Relaxed structures from a DFT study of NH3 adsorbed on Cu(100), with half a layer of Cl in fourfold hollows (c(2×2))

They can include metastable forms and reference structures, such as a clean host or a free molecule. Learned potentials proposed many of the starting structures, and made any amorphous part.

A slab (Cl8Cu64H3N), relaxed in r2SCAN+rVV10 with the first 32 atoms held:
76
Lattice="10.07 0 0 0 10.07 0 0 0 24" pbc="T T F"
Cu 1.259 1.259 5
Cu 3.776 1.259 5
Cu 6.294 1.259 5
Cu 8.811 1.259 5
Cu 1.259 3.776 5
Cu 3.776 3.776 5
Cu 6.294 3.776 5
Cu 8.811 3.776 5
Cu 1.259 6.294 5
Cu 3.776 6.294 5
Cu 6.294 6.294 5
Cu 8.811 6.294 5
Cu 1.259 8.811 5
Cu 3.776 8.811 5
Cu 6.294 8.811 5
Cu 8.811 8.811 5
Cu 0 0 6.78
Cu 2.518 0 6.78
Cu 5.035 0 6.78
Cu 7.553 0 6.78
Cu 0 2.518 6.78
Cu 2.518 2.518 6.78
Cu 5.035 2.518 6.78
Cu 7.553 2.518 6.78
Cu 0 5.035 6.78
Cu 2.518 5.035 6.78
Cu 5.035 5.035 6.78
Cu 7.553 5.035 6.78
Cu 0 7.553 6.78
Cu 2.518 7.553 6.78
Cu 5.035 7.553 6.78
Cu 7.553 7.553 6.78
Cu 1.259 1.259 8.583
Cu 3.777 1.258 8.569
Cu 6.294 1.257 8.583
Cu 8.811 1.258 8.569
Cu 1.259 3.777 8.568
Cu 3.776 3.776 8.583
Cu 6.294 3.776 8.567
Cu 8.811 3.776 8.584
Cu 1.259 6.294 8.583
Cu 3.777 6.295 8.569
Cu 6.294 6.296 8.583
Cu 8.811 6.295 8.569
Cu 1.259 8.812 8.567
Cu 3.778 8.812 8.583
Cu 6.294 8.812 8.571
Cu 8.81 8.812 8.584
Cu 0.001 0.001 10.364
Cu 2.517 0.001 10.364
Cu 0 2.518 10.365
Cu 2.517 2.518 10.365
Cu 5.034 2.518 10.364
Cu 7.553 2.519 10.364
Cu 0 5.035 10.365
Cu 2.517 5.035 10.365
Cu 5.034 5.034 10.363
Cu 7.554 5.035 10.364
Cu 0.001 7.552 10.364
Cu 2.517 7.552 10.364
Cu 5.037 7.554 10.372
Cu 7.551 7.554 10.371
Cu 5.037 10.069 10.372
Cu 7.552 10.069 10.371
Cl 1.258 1.263 12.024
Cl 6.295 1.277 12.007
Cl 3.771 3.777 12.023
Cl 8.816 3.777 12.025
Cl 1.258 6.29 12.025
Cl 6.294 6.275 12.011
Cl 3.761 8.811 12.006
Cl 8.827 8.812 12.014
N 6.351 8.787 14.314
H 6.981 8.017 14.507
H 6.784 9.62 14.696
H 5.511 8.62 14.855

A slab (Cl8Cu64H3N), relaxed in r2SCAN+rVV10 with the first 32 atoms held:
76
Lattice="10.07 0 0 0 10.07 0 0 0 24" pbc="T T F"
Cu 1.259 1.259 5
Cu 3.776 1.259 5
Cu 6.294 1.259 5
Cu 8.811 1.259 5
Cu 1.259 3.776 5
Cu 3.776 3.776 5
Cu 6.294 3.776 5
Cu 8.811 3.776 5
Cu 1.259 6.294 5
Cu 3.776 6.294 5
Cu 6.294 6.294 5
Cu 8.811 6.294 5
Cu 1.259 8.811 5
Cu 3.776 8.811 5
Cu 6.294 8.811 5
Cu 8.811 8.811 5
Cu 0 0 6.78
Cu 2.518 0 6.78
Cu 5.035 0 6.78
Cu 7.553 0 6.78
Cu 0 2.518 6.78
Cu 2.518 2.518 6.78
Cu 5.035 2.518 6.78
Cu 7.553 2.518 6.78
Cu 0 5.035 6.78
Cu 2.518 5.035 6.78
Cu 5.035 5.035 6.78
Cu 7.553 5.035 6.78
Cu 0 7.553 6.78
Cu 2.518 7.553 6.78
Cu 5.035 7.553 6.78
Cu 7.553 7.553 6.78
Cu 1.259 1.26 8.583
Cu 3.777 1.26 8.569
Cu 6.294 1.26 8.584
Cu 8.811 1.26 8.569
Cu 1.259 3.776 8.567
Cu 3.778 3.777 8.584
Cu 6.294 3.776 8.571
Cu 8.81 3.777 8.583
Cu 1.259 6.294 8.583
Cu 3.777 6.294 8.569
Cu 6.294 6.292 8.582
Cu 8.811 6.293 8.569
Cu 1.259 8.812 8.568
Cu 3.777 8.811 8.584
Cu 6.294 8.812 8.567
Cu 8.811 8.811 8.584
Cu 0.001 0 10.365
Cu 2.517 0 10.365
Cu 5.034 0 10.364
Cu 7.554 -0.001 10.364
Cu 0.001 2.517 10.364
Cu 2.517 2.517 10.364
Cu 5.037 2.519 10.37
Cu 7.551 2.519 10.37
Cu 0.001 5.037 10.363
Cu 2.517 5.037 10.363
Cu 5.037 5.034 10.371
Cu 7.551 5.033 10.372
Cu 0 7.553 10.365
Cu 2.518 7.553 10.365
Cu 5.035 7.553 10.365
Cu 7.553 7.553 10.365
Cl 6.294 1.246 12.016
Cl 1.26 1.254 12.025
Cl 3.758 3.776 12.01
Cl 8.831 3.776 12.008
Cl 1.259 6.3 12.023
Cl 6.294 6.308 12.004
Cl 3.774 8.814 12.024
Cl 8.815 8.814 12.024
N 6.301 3.713 14.332
H 5.46 3.185 14.536
H 7.083 3.12 14.582
H 6.313 4.499 14.972

A slab (Cl8Cu64H3N), relaxed in r2SCAN+rVV10 with the first 32 atoms held:
76
Lattice="10.07 0 0 0 10.07 0 0 0 24" pbc="T T F"
Cu 1.259 1.259 5
Cu 3.776 1.259 5
Cu 6.294 1.259 5
Cu 8.811 1.259 5
Cu 1.259 3.776 5
Cu 3.776 3.776 5
Cu 6.294 3.776 5
Cu 8.811 3.776 5
Cu 1.259 6.294 5
Cu 3.776 6.294 5
Cu 6.294 6.294 5
Cu 8.811 6.294 5
Cu 1.259 8.811 5
Cu 3.776 8.811 5
Cu 6.294 8.811 5
Cu 8.811 8.811 5
Cu 0 0 6.78
Cu 2.518 0 6.78
Cu 5.035 0 6.78
Cu 7.553 0 6.78
Cu 0 2.518 6.78
Cu 2.518 2.518 6.78
Cu 5.035 2.518 6.78
Cu 7.553 2.518 6.78
Cu 0 5.035 6.78
Cu 2.518 5.035 6.78
Cu 5.035 5.035 6.78
Cu 7.553 5.035 6.78
Cu 0 7.553 6.78
Cu 2.518 7.553 6.78
Cu 5.035 7.553 6.78
Cu 7.553 7.553 6.78
Cu 1.259 1.259 8.583
Cu 3.777 1.26 8.569
Cu 6.294 1.261 8.583
Cu 8.811 1.26 8.569
Cu 1.259 3.776 8.567
Cu 3.778 3.777 8.584
Cu 6.294 3.777 8.571
Cu 8.81 3.777 8.583
Cu 1.259 6.294 8.583
Cu 3.777 6.293 8.569
Cu 6.294 6.292 8.583
Cu 8.811 6.293 8.569
Cu 1.259 8.812 8.568
Cu 3.777 8.812 8.583
Cu 6.294 8.812 8.567
Cu 8.811 8.812 8.583
Cu 0.001 0 10.365
Cu 2.518 0 10.365
Cu 5.034 0 10.364
Cu 7.554 -0.001 10.363
Cu 0.001 2.517 10.364
Cu 2.517 2.517 10.363
Cu 5.037 2.519 10.37
Cu 7.551 2.519 10.371
Cu 0.001 5.036 10.364
Cu 2.517 5.036 10.363
Cu 5.036 5.034 10.371
Cu 7.551 5.034 10.372
Cu 0.001 7.553 10.365
Cu 2.518 7.553 10.365
Cu 5.035 7.554 10.364
Cu 7.554 7.554 10.363
Cl 6.293 1.244 12.01
Cl 1.26 1.254 12.024
Cl 3.76 3.776 12.011
Cl 8.829 3.776 12.006
Cl 1.26 6.298 12.024
Cl 6.293 6.312 12.007
Cl 3.772 8.812 12.024
Cl 8.816 8.812 12.024
N 6.298 3.833 14.316
H 5.431 4.266 14.612
H 6.304 2.898 14.706
H 7.048 4.343 14.767

A slab (Cl8Cu64H3N), relaxed in r2SCAN+rVV10 with the first 32 atoms held:
76
Lattice="10.07 0 0 0 10.07 0 0 0 24" pbc="T T F"
Cu 1.259 1.259 5
Cu 3.776 1.259 5
Cu 6.294 1.259 5
Cu 8.811 1.259 5
Cu 1.259 3.776 5
Cu 3.776 3.776 5
Cu 6.294 3.776 5
Cu 8.811 3.776 5
Cu 1.259 6.294 5
Cu 3.776 6.294 5
Cu 6.294 6.294 5
Cu 8.811 6.294 5
Cu 1.259 8.811 5
Cu 3.776 8.811 5
Cu 6.294 8.811 5
Cu 8.811 8.811 5
Cu 0 0 6.78
Cu 2.518 0 6.78
Cu 5.035 0 6.78
Cu 7.553 0 6.78
Cu 0 2.518 6.78
Cu 2.518 2.518 6.78
Cu 5.035 2.518 6.78
Cu 7.553 2.518 6.78
Cu 0 5.035 6.78
Cu 2.518 5.035 6.78
Cu 5.035 5.035 6.78
Cu 7.553 5.035 6.78
Cu 0 7.553 6.78
Cu 2.518 7.553 6.78
Cu 5.035 7.553 6.78
Cu 7.553 7.553 6.78
Cu 1.259 1.259 8.583
Cu 3.776 1.259 8.567
Cu 6.293 1.259 8.583
Cu 8.811 1.259 8.568
Cu 1.26 3.777 8.569
Cu 3.776 3.778 8.584
Cu 6.293 3.777 8.569
Cu 8.812 3.777 8.583
Cu 1.261 6.294 8.582
Cu 3.777 6.294 8.571
Cu 6.293 6.294 8.584
Cu 8.811 6.294 8.566
Cu 1.26 8.811 8.569
Cu 3.776 8.81 8.583
Cu 6.293 8.811 8.569
Cu 8.812 8.812 8.583
Cu 0 0.001 10.365
Cu 2.517 0 10.365
Cu 5.035 0 10.366
Cu 7.552 0.002 10.365
Cu -0.001 2.518 10.366
Cu 2.517 2.517 10.364
Cu 5.036 2.517 10.364
Cu 7.552 2.518 10.365
Cu -0.001 5.035 10.364
Cu 2.519 5.036 10.372
Cu 5.034 5.036 10.369
Cu 7.554 5.035 10.363
Cu -0.001 7.554 10.364
Cu 2.52 7.551 10.373
Cu 5.034 7.551 10.371
Cu 7.554 7.555 10.363
Cl 1.256 1.26 12.023
Cl 6.296 1.26 12.025
Cl 3.778 3.763 12.015
Cl 8.809 3.772 12.024
Cl 1.237 6.293 12.003
Cl 6.312 6.294 12.016
Cl 3.777 8.824 12.008
Cl 8.809 8.818 12.022
N 3.727 6.222 14.337
H 4.668 5.854 14.407
H 3.11 5.521 14.729
H 3.682 7.028 14.95

A slab (Cl8Cu64H3N), relaxed in rev-vdW-DF2 with the first 32 atoms held:
76
Lattice="10.204 0 0 0 10.204 0 0 0 24.3192" pbc="T T F"
Cu 1.276 1.276 5.066
Cu 3.826 1.276 5.066
Cu 6.378 1.276 5.066
Cu 8.928 1.276 5.066
Cu 1.276 3.826 5.066
Cu 3.826 3.826 5.066
Cu 6.378 3.826 5.066
Cu 8.928 3.826 5.066
Cu 1.276 6.378 5.066
Cu 3.826 6.378 5.066
Cu 6.378 6.378 5.066
Cu 8.928 6.378 5.066
Cu 1.276 8.928 5.066
Cu 3.826 8.928 5.066
Cu 6.378 8.928 5.066
Cu 8.928 8.928 5.066
Cu 0 0 6.87
Cu 2.551 0 6.87
Cu 5.102 0 6.87
Cu 7.653 0 6.87
Cu 0 2.551 6.87
Cu 2.551 2.551 6.87
Cu 5.102 2.551 6.87
Cu 7.653 2.551 6.87
Cu 0 5.102 6.87
Cu 2.551 5.102 6.87
Cu 5.102 5.102 6.87
Cu 7.653 5.102 6.87
Cu 0 7.653 6.87
Cu 2.551 7.653 6.87
Cu 5.102 7.653 6.87
Cu 7.653 7.653 6.87
Cu 1.275 1.276 8.693
Cu 3.827 1.276 8.679
Cu 6.378 1.277 8.693
Cu 8.928 1.276 8.68
Cu 1.276 3.827 8.677
Cu 3.828 3.827 8.694
Cu 6.378 3.827 8.681
Cu 8.926 3.827 8.691
Cu 1.275 6.378 8.693
Cu 3.827 6.378 8.679
Cu 6.378 6.377 8.693
Cu 8.928 6.377 8.68
Cu 1.276 8.929 8.678
Cu 3.828 8.929 8.694
Cu 6.378 8.929 8.678
Cu 8.929 8.929 8.694
Cu 0.001 0.001 10.493
Cu 2.552 0 10.492
Cu 5.102 0.001 10.493
Cu 7.654 0 10.492
Cu 2.55 2.55 10.49
Cu 0.001 2.551 10.491
Cu 5.102 2.553 10.495
Cu 7.651 2.553 10.499
Cu 0.001 5.103 10.491
Cu 2.55 5.104 10.49
Cu 5.102 5.101 10.494
Cu 7.651 5.101 10.498
Cu 0.001 7.653 10.493
Cu 2.552 7.654 10.492
Cu 5.102 7.654 10.492
Cu 7.654 7.654 10.491
Cl 8.953 3.827 12.136
Cl 1.28 1.27 12.165
Cl 6.375 1.269 12.154
Cl 3.812 3.828 12.165
Cl 1.28 6.385 12.165
Cl 6.375 6.388 12.153
Cl 3.827 8.93 12.166
Cl 8.93 8.929 12.165
H 5.487 3.85 14.475
N 6.504 3.861 14.582
H 6.737 4.711 15.1
H 6.746 3.071 15.184

A slab (Cl8Cu64H3N), relaxed in vdW-DF2 with the first 32 atoms held:
76
Lattice="10.6168 0 0 0 10.6168 0 0 0 25.3032" pbc="T T F"
Cu 1.327 1.327 5.271
Cu 3.981 1.327 5.271
Cu 6.636 1.327 5.271
Cu 9.289 1.327 5.271
Cu 1.327 3.981 5.271
Cu 3.981 3.981 5.271
Cu 6.636 3.981 5.271
Cu 9.289 3.981 5.271
Cu 1.327 6.636 5.271
Cu 3.981 6.636 5.271
Cu 6.636 6.636 5.271
Cu 9.289 6.636 5.271
Cu 1.327 9.289 5.271
Cu 3.981 9.289 5.271
Cu 6.636 9.289 5.271
Cu 9.289 9.289 5.271
Cu 0 0 7.148
Cu 2.655 0 7.148
Cu 5.308 0 7.148
Cu 7.963 0 7.148
Cu 0 2.655 7.148
Cu 2.655 2.655 7.148
Cu 5.308 2.655 7.148
Cu 7.963 2.655 7.148
Cu 0 5.308 7.148
Cu 2.655 5.308 7.148
Cu 5.308 5.308 7.148
Cu 7.963 5.308 7.148
Cu 0 7.963 7.148
Cu 2.655 7.963 7.148
Cu 5.308 7.963 7.148
Cu 7.963 7.963 7.148
Cu 1.325 1.328 9.043
Cu 3.983 1.328 9.04
Cu 6.636 1.328 9.041
Cu 9.29 1.329 9.041
Cu 1.329 3.982 9.037
Cu 3.982 3.981 9.043
Cu 6.637 3.982 9.043
Cu 9.285 3.981 9.039
Cu 1.326 6.635 9.042
Cu 3.983 6.637 9.04
Cu 6.636 6.634 9.041
Cu 9.29 6.636 9.041
Cu 1.329 9.291 9.039
Cu 3.982 9.29 9.044
Cu 6.637 9.291 9.039
Cu 9.29 9.289 9.043
Cu 0.005 0.005 10.904
Cu 5.312 0.004 10.905
Cu 7.965 0 10.903
Cu 0.002 2.651 10.902
Cu 2.657 2.656 10.9
Cu 5.31 2.658 10.906
Cu 7.962 2.662 10.911
Cu 0.005 5.315 10.9
Cu 2.652 5.311 10.901
Cu 5.313 5.309 10.906
Cu 7.959 5.304 10.913
Cu 0.001 7.962 10.905
Cu 2.659 7.968 10.904
Cu 5.309 7.962 10.905
Cu 7.97 7.968 10.901
Cu 2.656 10.615 10.905
Cl 6.655 1.335 12.642
Cl 9.367 3.998 12.623
Cl 6.669 6.675 12.64
Cl 1.372 1.333 12.656
Cl 3.978 4.013 12.654
Cl 1.358 6.679 12.656
Cl 4.016 9.307 12.657
Cl 9.32 9.322 12.656
N 6.777 4.017 14.933
H 5.761 4.077 14.945
H 7.03 3.163 15.426
H 7.128 4.796 15.485
